Relaxed structures from a DFT study of the reaction AlCH3(g) → AlCH3* (adsorption of a growth species) on H-covered GaN(0001)

They can include metastable forms and reference structures, such as a clean host or a free molecule. Learned potentials proposed many of the starting structures, and made any amorphous part.

A slab (AlB3CF9Ga48H21N48), relaxed in r2SCAN+rVV10 with the first 45 atoms held:
131
Lattice="11.0051 0 0 -5.5026 9.5307 0 0 0 27.5" pbc="T T F"
F 3.091 1.156 6
F 8.459 2.099 6
F -0.544 3.099 6
F -2.412 4.332 6
F 2.956 5.276 6
F 4.958 6.276 6
F 3.091 7.509 6
F -2.546 8.453 6
F -0.544 9.453 6
B 3.668 0 6.457
B -1.834 3.177 6.457
B 3.668 6.354 6.457
H 9.171 0 6.987
H 0.917 1.588 6.987
H 6.42 1.588 6.987
H 3.668 3.177 6.987
H 0.917 4.765 6.987
H 6.42 4.765 6.987
H -1.834 6.354 6.987
H -4.585 7.942 6.987
H 0.917 7.942 6.987
N 3.668 0 7.997
N 9.171 0 7.997
N 0.917 1.588 7.997
N 6.42 1.588 7.997
N -1.834 3.177 7.997
N 3.668 3.177 7.997
N 0.917 4.765 7.997
N 6.42 4.765 7.997
N -1.834 6.354 7.997
N 3.668 6.354 7.997
N -4.585 7.942 7.997
N 0.917 7.942 7.997
Ga 1.834 0 8.635
Ga 7.337 0 8.635
Ga -0.917 1.588 8.635
Ga 4.586 1.588 8.635
Ga 1.834 3.177 8.635
Ga 7.337 3.177 8.635
Ga -0.917 4.765 8.635
Ga 4.585 4.765 8.635
Ga -3.668 6.354 8.635
Ga 1.834 6.354 8.635
Ga -0.917 7.942 8.635
Ga 4.585 7.942 8.635
N 4.589 1.588 10.58
N 10.089 1.583 10.583
N 1.83 3.178 10.565
N 7.335 3.173 10.58
N -0.914 4.769 10.584
N 4.588 4.761 10.576
N -3.667 6.358 10.565
N 1.824 6.355 10.571
N -0.913 7.939 10.583
N 4.589 7.952 10.571
N -3.673 9.53 10.584
N 1.835 9.529 10.569
Ga 0.917 1.589 11.226
Ga 6.422 1.584 11.227
Ga -1.831 3.176 11.227
Ga 3.664 3.174 11.215
Ga 0.921 4.771 11.233
Ga 6.425 4.767 11.215
Ga -1.835 6.355 11.226
Ga 3.663 6.363 11.205
Ga 0.921 7.94 11.238
Ga 6.412 7.942 11.233
Ga -1.835 9.527 11.227
Ga 3.668 9.526 11.238
N 3.654 3.171 13.148
N 6.432 4.774 13.148
N 3.66 6.368 13.137
N 0.918 1.593 13.165
N 6.423 1.583 13.171
N -1.831 3.176 13.199
N 0.929 4.772 13.17
N -1.838 6.356 13.165
N 0.929 7.942 13.174
N 6.408 7.935 13.17
N -1.835 9.527 13.199
N 3.663 9.521 13.174
Ga 4.576 4.781 13.742
Ga 4.596 1.613 13.793
Ga 10.1 1.552 13.81
Ga 1.827 3.181 13.837
Ga 7.31 3.18 13.793
Ga -0.893 4.794 13.805
Ga -3.668 6.362 13.837
Ga -0.892 7.914 13.81
Ga -3.705 9.525 13.805
Ga 1.852 6.358 13.858
Ga 4.573 7.929 13.858
Ga 1.838 9.525 13.863
N 4.59 4.757 15.631
N 7.333 0.007 15.778
N -0.898 1.569 15.773
N 4.593 1.603 15.784
N 1.834 3.181 15.769
N 7.32 3.177 15.784
N -0.9 4.791 15.768
N 1.842 6.361 15.779
N 7.333 6.355 15.768
N -0.91 7.916 15.773
N 4.575 7.94 15.779
N -3.699 9.529 15.768
Ga -1.817 3.179 16.041
Ga -1.845 9.516 16.041
Ga 3.67 3.226 16.328
Ga 6.376 4.788 16.328
Ga 0.933 1.608 16.522
Ga 6.439 1.555 16.532
Ga 0.947 4.785 16.513
Ga 3.673 6.345 16.521
Ga -1.859 6.35 16.522
Ga 0.944 7.941 16.521
Ga 6.388 7.926 16.513
Ga 3.656 9.507 16.521
H 3.824 3.502 17.981
H 6.06 4.791 17.981
H 9.173 0.029 18.072
H 0.96 1.597 18.073
H 6.388 1.644 18.081
H 0.931 4.737 18.068
H -1.864 6.321 18.073
H -4.568 7.915 18.068
H 0.891 7.955 18.072
Al 4.362 5.153 18.586
C 4.466 4.983 20.518
H 4.963 4.06 20.821
H 5.022 5.822 20.943
H 3.466 4.992 20.957

A slab (AlB3CF9Ga48H21N48), relaxed in r2SCAN+rVV10 with the first 45 atoms held:
131
Lattice="11.0051 0 0 -5.5026 9.5307 0 0 0 27.5" pbc="T T F"
F 3.091 1.156 6
F 8.459 2.099 6
F -0.544 3.099 6
F -2.412 4.332 6
F 2.956 5.276 6
F 4.958 6.276 6
F 3.091 7.509 6
F -2.546 8.453 6
F -0.544 9.453 6
B 3.668 0 6.457
B -1.834 3.177 6.457
B 3.668 6.354 6.457
H 9.171 0 6.987
H 0.917 1.588 6.987
H 6.42 1.588 6.987
H 3.668 3.177 6.987
H 0.917 4.765 6.987
H 6.42 4.765 6.987
H -1.834 6.354 6.987
H -4.585 7.942 6.987
H 0.917 7.942 6.987
N 3.668 0 7.997
N 9.171 0 7.997
N 0.917 1.588 7.997
N 6.42 1.588 7.997
N -1.834 3.177 7.997
N 3.668 3.177 7.997
N 0.917 4.765 7.997
N 6.42 4.765 7.997
N -1.834 6.354 7.997
N 3.668 6.354 7.997
N -4.585 7.942 7.997
N 0.917 7.942 7.997
Ga 1.834 0 8.635
Ga 7.337 0 8.635
Ga -0.917 1.588 8.635
Ga 4.586 1.588 8.635
Ga 1.834 3.177 8.635
Ga 7.337 3.177 8.635
Ga -0.917 4.765 8.635
Ga 4.585 4.765 8.635
Ga -3.668 6.354 8.635
Ga 1.834 6.354 8.635
Ga -0.917 7.942 8.635
Ga 4.585 7.942 8.635
N 1.829 0.002 10.583
N -0.91 1.581 10.571
N 4.583 1.592 10.581
N 1.832 3.177 10.57
N 7.331 3.177 10.576
N -0.911 4.773 10.571
N 4.583 4.763 10.581
N -3.665 6.357 10.565
N 1.829 6.352 10.583
N -0.915 7.938 10.584
N 4.587 7.946 10.584
N 1.838 9.528 10.565
Ga 9.174 0.007 11.232
Ga 0.913 1.591 11.237
Ga 6.419 1.583 11.215
Ga -1.823 3.177 11.204
Ga 3.663 3.177 11.226
Ga 0.913 4.763 11.237
Ga 6.419 4.771 11.215
Ga -1.831 6.347 11.232
Ga 3.666 6.356 11.226
Ga -4.584 7.942 11.225
Ga 0.918 7.942 11.225
Ga -1.837 9.529 11.226
N 6.421 1.573 13.148
N -1.818 3.177 13.136
N 6.421 4.781 13.148
N 9.17 0.013 13.17
N 0.912 1.598 13.173
N 3.662 3.177 13.171
N 0.912 4.755 13.174
N -1.835 6.34 13.17
N 3.666 6.356 13.199
N -4.582 7.94 13.165
N 0.921 7.945 13.165
N -1.837 9.528 13.199
Ga 7.355 3.177 13.74
Ga 1.797 0.008 13.808
Ga 4.601 1.61 13.791
Ga 4.601 4.744 13.791
Ga 1.797 6.346 13.808
Ga -3.661 6.358 13.835
Ga -0.904 7.908 13.804
Ga 4.599 7.977 13.803
Ga 1.842 9.526 13.835
Ga -0.922 1.606 13.856
Ga 1.828 3.177 13.861
Ga -0.922 4.748 13.856
N 7.326 3.177 15.629
N 7.34 0.002 15.767
N -0.914 1.598 15.777
N 4.594 1.602 15.783
N 1.842 3.177 15.777
N -0.914 4.756 15.778
N 4.594 4.751 15.784
N -3.665 6.352 15.767
N 1.808 6.361 15.773
N -0.904 7.915 15.768
N 4.599 7.97 15.767
N -3.695 9.524 15.772
Ga 3.661 6.37 16.039
Ga -1.841 9.514 16.039
Ga 6.461 1.615 16.326
Ga 6.461 4.739 16.325
Ga 9.173 0.035 16.511
Ga 0.903 1.611 16.519
Ga 3.63 3.177 16.53
Ga 9.162 3.176 16.52
Ga 0.903 4.743 16.519
Ga -1.832 6.319 16.511
Ga 6.429 7.919 16.52
Ga 0.926 7.966 16.52
H 6.618 1.891 17.98
H 6.623 4.464 17.98
H 9.139 0 18.067
H 0.939 1.573 18.07
H 3.732 3.177 18.08
H 0.94 4.781 18.07
H -1.866 6.354 18.067
H 6.406 7.9 18.072
H 0.904 7.984 18.072
Al 7.784 3.175 18.583
C 7.604 3.16 20.516
H 6.571 3.31 20.836
H 7.948 2.204 20.917
H 8.216 3.947 20.962

A slab (AlB3CF9Ga48H21N48), relaxed in r2SCAN+rVV10 with the first 45 atoms held:
131
Lattice="11.0051 0 0 -5.5026 9.5307 0 0 0 27.5" pbc="T T F"
F 3.091 1.156 6
F 8.459 2.099 6
F -0.544 3.099 6
F -2.412 4.332 6
F 2.956 5.276 6
F 4.958 6.276 6
F 3.091 7.509 6
F -2.546 8.453 6
F -0.544 9.453 6
B 3.668 0 6.457
B -1.834 3.177 6.457
B 3.668 6.354 6.457
H 9.171 0 6.987
H 0.917 1.588 6.987
H 6.42 1.588 6.987
H 3.668 3.177 6.987
H 0.917 4.765 6.987
H 6.42 4.765 6.987
H -1.834 6.354 6.987
H -4.585 7.942 6.987
H 0.917 7.942 6.987
N 3.668 0 7.997
N 9.171 0 7.997
N 0.917 1.588 7.997
N 6.42 1.588 7.997
N -1.834 3.177 7.997
N 3.668 3.177 7.997
N 0.917 4.765 7.997
N 6.42 4.765 7.997
N -1.834 6.354 7.997
N 3.668 6.354 7.997
N -4.585 7.942 7.997
N 0.917 7.942 7.997
Ga 1.834 0 8.635
Ga 7.337 0 8.635
Ga -0.917 1.588 8.635
Ga 4.586 1.588 8.635
Ga 1.834 3.177 8.635
Ga 7.337 3.177 8.635
Ga -0.917 4.765 8.635
Ga 4.585 4.765 8.635
Ga -3.668 6.354 8.635
Ga 1.834 6.354 8.635
Ga -0.917 7.942 8.635
Ga 4.585 7.942 8.635
N 7.34 0.002 10.567
N 4.589 1.59 10.581
N 10.087 1.582 10.583
N 1.834 3.176 10.566
N 7.334 3.175 10.582
N -0.918 4.769 10.581
N 4.591 4.76 10.573
N -3.668 6.357 10.567
N 1.827 6.356 10.573
N -0.917 7.939 10.582
N 4.59 7.951 10.572
N -3.673 9.526 10.583
Ga 3.667 0 11.228
Ga 0.915 1.585 11.219
Ga 6.422 1.586 11.229
Ga -1.834 3.175 11.228
Ga 3.672 3.179 11.221
Ga 0.917 4.769 11.221
Ga 6.423 4.768 11.225
Ga -1.838 6.355 11.229
Ga 3.671 6.359 11.208
Ga 0.918 7.946 11.225
Ga 6.412 7.939 11.24
Ga 3.669 9.522 11.24
N 3.672 6.361 13.14
N 3.666 0.001 13.201
N 0.916 1.586 13.156
N 6.422 1.585 13.171
N -1.832 3.175 13.201
N 3.667 3.182 13.157
N 0.922 4.766 13.157
N 6.429 4.776 13.155
N -1.839 6.354 13.171
N 6.407 7.931 13.179
N 0.922 7.956 13.155
N 3.665 9.514 13.179
Ga 4.598 1.617 13.799
Ga 10.099 1.55 13.806
Ga 1.832 3.173 13.801
Ga 7.304 3.184 13.806
Ga -0.899 4.79 13.799
Ga 4.591 4.786 13.797
Ga 1.849 6.369 13.797
Ga -0.894 7.917 13.806
Ga -3.707 9.521 13.806
Ga 7.334 6.355 13.859
Ga 4.574 7.923 13.874
Ga 1.837 9.529 13.86
N 1.832 3.172 15.73
N 4.613 4.768 15.7
N 1.823 6.379 15.7
N 1.8 0.002 15.769
N 7.332 0.005 15.776
N -0.898 1.56 15.769
N 4.588 1.614 15.796
N 7.32 3.174 15.77
N -0.896 4.78 15.796
N -3.662 6.352 15.776
N -0.911 7.926 15.77
N 4.573 7.921 15.806
Ga 9.173 3.162 16.042
Ga -1.848 9.525 16.042
Ga 3.665 3.235 16.346
Ga 0.969 4.792 16.346
Ga 0.927 1.606 16.507
Ga 6.445 1.567 16.531
Ga 6.406 4.786 16.489
Ga 3.657 6.333 16.524
Ga -1.866 6.365 16.531
Ga 0.942 7.94 16.489
Ga 6.401 7.914 16.527
Ga 3.653 9.5 16.527
H 3.52 3.499 18
H 6.343 4.737 18.046
H 1.27 4.796 18
H 0.93 7.862 18.046
H 9.166 0.044 18.077
H 6.391 1.613 18.08
H 0.961 1.663 18.06
H -1.798 6.342 18.08
H -4.545 7.959 18.077
Al 2.978 5.16 18.61
C 2.883 5.005 20.543
H 2.406 4.075 20.855
H 3.884 5.037 20.979
H 2.312 5.837 20.963

A slab (AlB3CF9Ga48H21N48), relaxed in r2SCAN+rVV10 with the first 45 atoms held:
131
Lattice="11.0051 0 0 -5.5026 9.5307 0 0 0 27.5" pbc="T T F"
F 3.091 1.156 6
F 8.459 2.099 6
F -0.544 3.099 6
F -2.412 4.332 6
F 2.956 5.276 6
F 4.958 6.276 6
F 3.091 7.509 6
F -2.546 8.453 6
F -0.544 9.453 6
B 3.668 0 6.457
B -1.834 3.177 6.457
B 3.668 6.354 6.457
H 9.171 0 6.987
H 0.917 1.588 6.987
H 6.42 1.588 6.987
H 3.668 3.177 6.987
H 0.917 4.765 6.987
H 6.42 4.765 6.987
H -1.834 6.354 6.987
H -4.585 7.942 6.987
H 0.917 7.942 6.987
N 3.668 0 7.997
N 9.171 0 7.997
N 0.917 1.588 7.997
N 6.42 1.588 7.997
N -1.834 3.177 7.997
N 3.668 3.177 7.997
N 0.917 4.765 7.997
N 6.42 4.765 7.997
N -1.834 6.354 7.997
N 3.668 6.354 7.997
N -4.585 7.942 7.997
N 0.917 7.942 7.997
Ga 1.834 0 8.635
Ga 7.337 0 8.635
Ga -0.917 1.588 8.635
Ga 4.586 1.588 8.635
Ga 1.834 3.177 8.635
Ga 7.337 3.177 8.635
Ga -0.917 4.765 8.635
Ga 4.585 4.765 8.635
Ga -3.668 6.354 8.635
Ga 1.834 6.354 8.635
Ga -0.917 7.942 8.635
Ga 4.585 7.942 8.635
N 4.591 1.594 10.573
N 10.087 1.585 10.582
N 1.834 3.177 10.566
N 7.334 3.179 10.582
N -0.919 4.772 10.583
N 4.589 4.764 10.582
N -3.665 6.352 10.567
N 1.829 6.358 10.583
N -0.912 7.934 10.572
N 4.585 7.946 10.582
N -3.676 9.528 10.573
N 1.834 9.527 10.567
Ga 9.168 -0.001 11.229
Ga 0.917 1.585 11.221
Ga 6.423 1.586 11.224
Ga -1.834 3.179 11.228
Ga 3.672 3.175 11.221
Ga 0.915 4.769 11.219
Ga 6.422 4.768 11.229
Ga -1.833 6.362 11.24
Ga 3.667 6.354 11.228
Ga 0.909 7.946 11.24
Ga 6.42 7.938 11.224
Ga -1.831 9.525 11.207
N -1.83 9.524 13.14
N 9.167 0 13.171
N 0.922 1.587 13.157
N 6.429 1.578 13.155
N -1.832 3.179 13.201
N 3.667 3.172 13.157
N 0.916 4.768 13.156
N 6.422 4.769 13.171
N -1.838 6.371 13.179
N 3.666 6.353 13.201
N 6.424 7.929 13.155
N 0.904 7.954 13.179
Ga -0.899 1.564 13.799
Ga 4.591 1.568 13.797
Ga 1.832 3.181 13.801
Ga 7.304 3.169 13.806
Ga 4.598 4.737 13.799
Ga -0.906 4.804 13.806
Ga 1.796 6.364 13.806
Ga 4.608 7.967 13.806
Ga -3.653 9.515 13.797
Ga -3.666 6.356 13.859
Ga -0.928 7.962 13.873
Ga 1.831 9.529 13.859
N 4.613 1.586 15.7
N 1.831 3.182 15.73
N -3.679 9.506 15.7
N 7.343 0.002 15.776
N -0.896 1.574 15.796
N 7.32 3.18 15.77
N 4.588 4.74 15.796
N -0.898 4.794 15.769
N 7.332 6.349 15.776
N 1.8 6.352 15.769
N -0.929 7.963 15.806
N 4.592 7.958 15.77
Ga -1.832 3.192 16.042
Ga 3.654 6.359 16.042
Ga 0.969 1.562 16.345
Ga 3.665 3.119 16.345
Ga 3.657 0.02 16.523
Ga 6.405 1.568 16.489
Ga 0.927 4.748 16.508
Ga 6.445 4.787 16.53
Ga -1.849 6.384 16.527
Ga -4.56 7.944 16.489
Ga 0.898 7.971 16.527
Ga 3.636 9.519 16.53
H 1.273 1.559 17.999
H 6.342 1.616 18.046
H 3.517 2.858 17.999
H -4.572 8.023 18.046
H 9.205 0.013 18.08
H 0.962 4.689 18.061
H 6.391 4.74 18.08
H -1.84 6.311 18.077
H 0.957 7.927 18.077
Al 2.984 1.194 18.61
C 2.907 1.364 20.543
H 3.907 1.55 20.945
H 2.261 2.186 20.856
H 2.531 0.444 20.995

A slab (AlB3CF9Ga48H21N48), relaxed in r2SCAN+rVV10 with the first 45 atoms held:
131
Lattice="11.0051 0 0 -5.5026 9.5307 0 0 0 27.5" pbc="T T F"
F 3.091 1.156 6
F 8.459 2.099 6
F -0.544 3.099 6
F -2.412 4.332 6
F 2.956 5.276 6
F 4.958 6.276 6
F 3.091 7.509 6
F -2.546 8.453 6
F -0.544 9.453 6
B 3.668 0 6.457
B -1.834 3.177 6.457
B 3.668 6.354 6.457
H 9.171 0 6.987
H 0.917 1.588 6.987
H 6.42 1.588 6.987
H 3.668 3.177 6.987
H 0.917 4.765 6.987
H 6.42 4.765 6.987
H -1.834 6.354 6.987
H -4.585 7.942 6.987
H 0.917 7.942 6.987
N 3.668 0 7.997
N 9.171 0 7.997
N 0.917 1.588 7.997
N 6.42 1.588 7.997
N -1.834 3.177 7.997
N 3.668 3.177 7.997
N 0.917 4.765 7.997
N 6.42 4.765 7.997
N -1.834 6.354 7.997
N 3.668 6.354 7.997
N -4.585 7.942 7.997
N 0.917 7.942 7.997
Ga 1.834 0 8.635
Ga 7.337 0 8.635
Ga -0.917 1.588 8.635
Ga 4.586 1.588 8.635
Ga 1.834 3.177 8.635
Ga 7.337 3.177 8.635
Ga -0.917 4.765 8.635
Ga 4.585 4.765 8.635
Ga -3.668 6.354 8.635
Ga 1.834 6.354 8.635
Ga -0.917 7.942 8.635
Ga 4.585 7.942 8.635
N 1.824 0 10.572
N 7.337 0 10.566
N -0.911 1.587 10.584
N 4.587 1.596 10.573
N 1.831 3.175 10.567
N 7.334 3.179 10.582
N -0.914 4.767 10.582
N 4.588 4.764 10.582
N 1.832 6.351 10.582
N 7.333 6.356 10.567
N -0.915 7.935 10.573
N 4.591 7.944 10.583
Ga 3.662 0 11.207
Ga 9.175 0 11.219
Ga 0.924 1.583 11.24
Ga 6.416 1.59 11.221
Ga -1.833 3.176 11.228
Ga 3.664 3.178 11.224
Ga 0.918 4.762 11.228
Ga 6.421 4.768 11.229
Ga -1.838 6.353 11.224
Ga 3.67 6.355 11.227
Ga -4.579 7.947 11.239
Ga 0.914 7.94 11.22
N 3.66 0 13.14
N 9.174 0 13.156
N 0.933 1.583 13.179
N 6.416 1.585 13.157
N 3.654 3.179 13.155
N 9.171 3.174 13.201
N 0.919 4.762 13.171
N 6.422 4.769 13.171
N -1.848 6.351 13.154
N 3.669 6.357 13.2
N -4.57 7.948 13.178
N 0.914 7.946 13.157
Ga 7.342 0 13.801
Ga -0.89 1.56 13.806
Ga 4.565 1.583 13.797
Ga 7.306 3.173 13.799
Ga 4.595 4.733 13.805
Ga -0.907 4.797 13.805
Ga 1.804 6.357 13.798
Ga -0.938 7.947 13.796
Ga 4.613 7.971 13.806
Ga 1.857 0 13.873
Ga 1.835 3.174 13.859
Ga -3.668 6.358 13.858
N 7.342 0 15.73
N 4.569 1.61 15.701
N -0.933 7.92 15.699
N 1.858 0 15.806
N 10.103 1.558 15.77
N 1.832 3.183 15.776
N 7.313 3.166 15.797
N -0.907 4.779 15.77
N 4.596 4.752 15.77
N 7.335 6.349 15.774
N 1.811 6.364 15.795
N 4.601 7.974 15.769
Ga -1.822 3.168 16.044
Ga 3.681 6.364 16.042
Ga 6.371 1.556 16.346
Ga 0.869 7.974 16.343
Ga 3.692 -0.001 16.522
Ga 9.151 0 16.508
Ga 0.951 1.586 16.527
Ga 3.657 3.154 16.49
Ga 0.923 4.733 16.529
Ga 6.426 4.801 16.527
Ga -1.845 6.377 16.488
Ga -4.551 7.945 16.527
H 6.213 1.293 18.001
H 3.731 3.124 18.047
H -1.773 6.408 18.045
H 0.717 8.233 17.997
H 0.885 1.615 18.077
H 6.416 4.742 18.077
H 0.91 4.803 18.079
H 6.386 7.915 18.077
H 3.577 9.53 18.062
Al -0.461 9.521 18.61
C -0.286 9.485 20.544
H 6.225 0.21 20.874
H -0.517 8.485 20.92
H 4.518 0.654 21.006

A slab (AlB3CF9Ga48H21N48), relaxed in r2SCAN+rVV10 with the first 45 atoms held:
131
Lattice="11.0051 0 0 -5.5026 9.5307 0 0 0 27.5" pbc="T T F"
F 3.091 1.156 6
F 8.459 2.099 6
F -0.544 3.099 6
F -2.412 4.332 6
F 2.956 5.276 6
F 4.958 6.276 6
F 3.091 7.509 6
F -2.546 8.453 6
F -0.544 9.453 6
B 3.668 0 6.457
B -1.834 3.177 6.457
B 3.668 6.354 6.457
H 9.171 0 6.987
H 0.917 1.588 6.987
H 6.42 1.588 6.987
H 3.668 3.177 6.987
H 0.917 4.765 6.987
H 6.42 4.765 6.987
H -1.834 6.354 6.987
H -4.585 7.942 6.987
H 0.917 7.942 6.987
N 3.668 0 7.997
N 9.171 0 7.997
N 0.917 1.588 7.997
N 6.42 1.588 7.997
N -1.834 3.177 7.997
N 3.668 3.177 7.997
N 0.917 4.765 7.997
N 6.42 4.765 7.997
N -1.834 6.354 7.997
N 3.668 6.354 7.997
N -4.585 7.942 7.997
N 0.917 7.942 7.997
Ga 1.834 0 8.635
Ga 7.337 0 8.635
Ga -0.917 1.588 8.635
Ga 4.586 1.588 8.635
Ga 1.834 3.177 8.635
Ga 7.337 3.177 8.635
Ga -0.917 4.765 8.635
Ga 4.585 4.765 8.635
Ga -3.668 6.354 8.635
Ga 1.834 6.354 8.635
Ga -0.917 7.942 8.635
Ga 4.585 7.942 8.635
N 1.83 -0.001 10.584
N 4.589 1.588 10.58
N 10.089 1.583 10.584
N 1.83 3.179 10.565
N 7.336 3.173 10.581
N -0.914 4.769 10.584
N 4.589 4.76 10.575
N -3.667 6.359 10.565
N 1.824 6.355 10.571
N -0.912 7.939 10.584
N 4.589 7.952 10.571
N 1.835 9.529 10.57
Ga 0.917 1.589 11.226
Ga 6.422 1.584 11.226
Ga -1.831 3.176 11.227
Ga 3.664 3.174 11.215
Ga 0.921 4.772 11.233
Ga 6.425 4.767 11.215
Ga -1.835 6.355 11.226
Ga 3.663 6.363 11.204
Ga 0.922 7.94 11.238
Ga 6.412 7.942 11.233
Ga -1.834 9.528 11.227
Ga 3.668 9.526 11.238
N 3.654 3.17 13.148
N 6.432 4.774 13.147
N 3.66 6.368 13.136
N 0.919 1.593 13.165
N 6.423 1.583 13.171
N -1.83 3.176 13.2
N 0.929 4.772 13.171
N -1.839 6.356 13.165
N 0.929 7.942 13.174
N 6.408 7.935 13.17
N -1.834 9.528 13.199
N 3.663 9.521 13.175
Ga 4.577 4.781 13.741
Ga 4.597 1.613 13.792
Ga 10.101 1.552 13.81
Ga 1.827 3.182 13.837
Ga 7.311 3.179 13.792
Ga -0.893 4.795 13.805
Ga -3.669 6.362 13.836
Ga -0.891 7.914 13.81
Ga -3.704 9.525 13.804
Ga 1.853 6.358 13.857
Ga 4.572 7.928 13.857
Ga 1.837 9.526 13.864
N 4.59 4.757 15.63
N 7.332 0.009 15.78
N -0.898 1.569 15.773
N 4.593 1.603 15.785
N 1.835 3.181 15.768
N 7.32 3.177 15.783
N -0.9 4.791 15.768
N 1.842 6.362 15.779
N 7.333 6.355 15.768
N -0.909 7.915 15.773
N 4.575 7.939 15.778
N -3.7 9.529 15.768
Ga -1.817 3.179 16.039
Ga -1.845 9.516 16.04
Ga 3.671 3.226 16.329
Ga 6.376 4.787 16.326
Ga 0.933 1.609 16.522
Ga 6.438 1.557 16.534
Ga 0.947 4.785 16.513
Ga -1.86 6.349 16.522
Ga 3.674 6.345 16.522
Ga 0.946 7.942 16.521
Ga 6.388 7.926 16.512
Ga 3.655 9.506 16.521
H 3.827 3.504 17.981
H 6.061 4.789 17.98
H 9.173 0.027 18.072
H 0.961 1.597 18.074
H 6.384 1.652 18.083
H 0.932 4.738 18.068
H -1.865 6.322 18.073
H -4.567 7.918 18.068
H 0.888 7.955 18.073
Al 4.365 5.157 18.587
C 4.463 5.011 20.524
H 4.121 4.036 20.877
H 5.486 5.154 20.877
H 3.839 5.776 20.992
